Relaxed point defects in Hf4InN (P2/m)

Each is one defect in a periodic cell, named by the atoms that it adds and removes. Nearby atoms may have rearranged, and its site needn't be the most stable one. Unless it was free, the lattice is the bulk crystal's, which may come from another functional.

Cd in place of one Hf atom (CdHf47In12N12), relaxed in r2SCAN:
72
Lattice="10.8362 0 -0.0323 -16.2543 -9.6822 0.0484 -19.7641 -19.3644 -12.8006" pbc="T T T"
Hf -30.595 -25.821 -12.753
Hf -25.176 -22.587 -12.769
Hf -19.751 -19.363 -12.757
Hf -14.344 -19.363 -12.795
N -26.953 -25.82 -11.475
N -21.537 -25.818 -11.496
N -21.535 -22.588 -11.491
N -16.119 -22.59 -11.513
N -16.128 -19.363 -11.51
N -10.718 -19.363 -11.503
Hf -9.679 -17.729 -10.352
Hf -25.943 -24.206 -10.256
Hf -20.526 -24.202 -10.271
Hf -20.515 -20.997 -10.32
Hf -15.11 -20.981 -10.282
Hf -15.11 -17.745 -10.282
Hf -23.192 -22.587 -10.074
Hf -17.777 -22.611 -10.098
Hf -17.775 -19.362 -10.088
Hf -12.404 -19.363 -10.148
Hf -12.355 -16.138 -10.106
Hf -6.941 -16.115 -10.13
Cd -19.766 -19.362 -7.751
In -22.453 -20.974 -7.651
In -16.972 -21.004 -7.651
Hf -14.369 -19.362 -7.676
In -11.615 -17.75 -7.683
In -16.973 -17.72 -7.65
Hf -8.933 -16.174 -7.699
Hf -14.35 -16.08 -7.689
In -11.581 -14.524 -7.669
In -6.163 -14.517 -7.685
Hf -8.933 -12.961 -7.706
Hf -3.515 -12.866 -7.716
In -2.734 -8.081 -5.15
Hf -16.223 -16.153 -5.065
Hf -21.629 -16.127 -5.053
In -19.001 -14.522 -5.095
In -13.583 -14.519 -5.112
Hf -16.21 -12.914 -5.07
Hf -10.805 -12.889 -5.081
In -13.57 -11.279 -5.118
In -8.156 -11.309 -5.131
Hf -10.769 -9.68 -5.05
Hf -5.366 -9.68 -5.136
In -8.156 -8.05 -5.131
Hf -12.833 -12.906 -2.663
Hf -12.84 -9.68 -2.679
Hf -7.421 -9.681 -2.696
Hf -1.997 -6.455 -2.695
Hf -7.415 -6.445 -2.681
Hf -18.251 -12.916 -2.649
Hf -15.497 -11.291 -2.492
Hf -10.085 -11.297 -2.485
Hf -10.085 -8.064 -2.485
Hf -4.66 -8.07 -2.525
Hf -4.663 -4.839 -2.509
Hf 0.754 -4.84 -2.525
N -9.078 -9.68 -1.258
N -9.075 -6.453 -1.257
N -3.657 -6.457 -1.274
N -3.657 -3.226 -1.273
N 1.76 -3.221 -1.29
N -14.503 -9.68 -1.247
Hf -13.532 -8.065 0.034
Hf -8.105 -8.069 0.011
Hf -5.417 -6.447 0.015
Hf -8.114 -4.843 0.022
Hf -2.696 -4.837 0.006
Hf 0.001 -3.233 -0.001
Hf -2.687 -1.61 -0.005
Hf 2.723 -1.614 -0.015

Cd in place of one In atom (CdHf48In11N12), relaxed in r2SCAN:
72
Lattice="10.8362 0 -0.0323 -16.2543 -9.6822 0.0484 -19.7641 -19.3644 -12.8006" pbc="T T T"
Hf -25.18 -25.817 -12.78
Hf -27.892 -24.204 -12.774
Hf -22.473 -20.976 -12.79
Hf -19.761 -19.363 -12.796
N -26.944 -25.818 -11.487
N -21.525 -25.818 -11.503
N -21.525 -22.589 -11.503
N -16.107 -22.591 -11.519
N -16.107 -19.362 -11.519
N -10.689 -19.362 -11.536
Hf -25.928 -24.204 -10.26
Hf -20.508 -24.203 -10.279
Hf -20.51 -20.976 -10.275
Hf -15.09 -20.976 -10.295
Hf -15.09 -17.749 -10.294
Hf -9.674 -17.748 -10.306
Hf -23.177 -22.59 -10.078
Hf -17.759 -22.589 -10.094
Hf -17.757 -19.362 -10.094
Hf -12.341 -19.362 -10.109
Hf -12.341 -16.136 -10.109
Hf -6.921 -16.136 -10.126
In -17.006 -20.98 -7.652
Hf -19.78 -19.366 -7.681
Hf -14.365 -19.363 -7.698
In -11.584 -17.749 -7.666
Hf -14.365 -16.134 -7.699
Hf -8.944 -16.131 -7.713
In -11.589 -14.523 -7.667
In -6.17 -14.519 -7.684
Hf -8.95 -12.908 -7.715
Hf -3.532 -12.907 -7.73
In -22.425 -20.975 -7.635
In -17.02 -17.749 -7.638
Cd -2.732 -8.066 -5.153
Hf -16.219 -16.126 -5.072
In -18.996 -14.543 -5.097
In -13.58 -14.515 -5.116
Hf -16.217 -12.901 -5.064
Hf -10.798 -12.915 -5.08
In -13.578 -11.272 -5.113
In -8.162 -11.298 -5.132
Hf -10.801 -9.689 -5.087
Hf -5.38 -9.677 -5.096
In -8.164 -8.066 -5.133
Hf -21.635 -16.139 -5.047
Hf -18.257 -12.906 -2.655
Hf -12.838 -12.909 -2.671
Hf -12.84 -9.677 -2.673
Hf -7.421 -9.682 -2.688
Hf -7.421 -6.451 -2.688
Hf -2.003 -6.456 -2.705
Hf -15.505 -11.293 -2.473
Hf -10.088 -11.294 -2.491
Hf -10.098 -8.066 -2.5
Hf -4.679 -8.067 -2.49
Hf -4.668 -4.84 -2.506
Hf 0.749 -4.84 -2.523
N -9.07 -9.678 -1.265
N -9.07 -6.455 -1.265
N -3.654 -6.45 -1.279
N -3.652 -3.225 -1.28
N 1.766 -3.226 -1.296
N -14.49 -9.683 -1.247
Hf -10.837 -9.679 0.028
Hf -8.127 -8.067 0.024
Hf -2.709 -8.067 0.005
Hf 0 -6.454 -0.004
Hf -2.708 -4.84 0.008
Hf -5.417 -3.226 0.017
Hf 0.001 -3.225 0
Hf 2.71 -1.612 -0.008

Cd in place of one N atom (CdHf48In12N11), relaxed in r2SCAN:
72
Lattice="10.8362 0 -0.0323 -16.2543 -9.6822 0.0484 -19.7641 -19.3644 -12.8006" pbc="T T T"
Hf -19.818 -25.835 -12.777
Hf -14.4 -22.576 -12.793
Hf -11.712 -20.977 -12.784
Hf -27.967 -27.434 -12.736
Hf -22.561 -24.21 -12.722
Hf -17.143 -24.201 -12.738
Hf -17.202 -21.065 -12.554
Hf -22.62 -27.346 -12.538
N -26.98 -25.814 -11.465
N -21.562 -22.597 -11.481
N -16.135 -22.617 -11.452
N -16.157 -19.364 -11.454
N -10.711 -19.364 -11.537
N -21.553 -25.794 -11.435
Hf -20.545 -20.978 -10.275
Hf -15.123 -20.973 -10.266
Hf -15.123 -17.756 -10.266
Hf -9.709 -17.751 -10.307
Hf -25.964 -24.196 -10.234
Hf -20.546 -24.215 -10.25
Hf -12.359 -19.364 -10.105
Hf -12.378 -16.122 -10.073
Hf -23.214 -22.607 -10.041
Hf -17.793 -22.575 -9.996
Hf -17.812 -19.364 -10.002
Hf -6.957 -16.154 -10.028
Hf -14.247 -19.364 -7.751
Hf -9.003 -16.047 -7.751
Hf -3.585 -12.999 -7.767
Hf -19.81 -19.364 -7.669
In -11.55 -17.696 -7.677
Hf -14.413 -16.148 -7.672
Hf -8.995 -12.899 -7.688
In -22.386 -21.033 -7.645
In -6.215 -14.572 -7.636
In -11.633 -14.475 -7.62
In -17.01 -20.89 -7.532
In -17.01 -17.839 -7.532
Hf -9.954 -9.682 -5.259
In -19.278 -17.447 -5.208
In -13.86 -11.599 -5.224
Hf -5.383 -9.682 -5.161
In -13.643 -14.543 -5.064
Hf -16.287 -13.098 -5.055
In -7.902 -11.501 -5.109
In -7.902 -7.863 -5.109
Hf -16.267 -16.273 -5.013
Hf -21.705 -15.949 -5.039
In -19.061 -14.504 -5.048
Hf -10.849 -12.774 -5.029
Hf -1.387 -9.682 -4.177
Hf -7.421 -9.682 -2.652
Hf -18.265 -12.985 -2.574
Hf -12.854 -12.823 -2.597
Hf -2.018 -6.541 -2.629
Hf -7.429 -6.379 -2.607
Hf -15.666 -11.406 -2.505
Hf -10.088 -11.297 -2.493
Hf -10.088 -8.067 -2.493
Hf -4.83 -7.958 -2.537
Hf 0.71 -4.865 -2.479
Hf -4.708 -4.817 -2.463
Cd -13.365 -9.682 -1.854
N -9.129 -9.682 -1.253
N -3.682 -6.479 -1.252
N 1.737 -3.203 -1.268
N -9.103 -6.462 -1.225
N -3.685 -3.22 -1.241
Hf -10.944 -9.682 0.016
Hf -5.504 -9.682 -0.034
Hf -5.479 -6.453 0.014
Hf -0.061 -3.229 -0.002
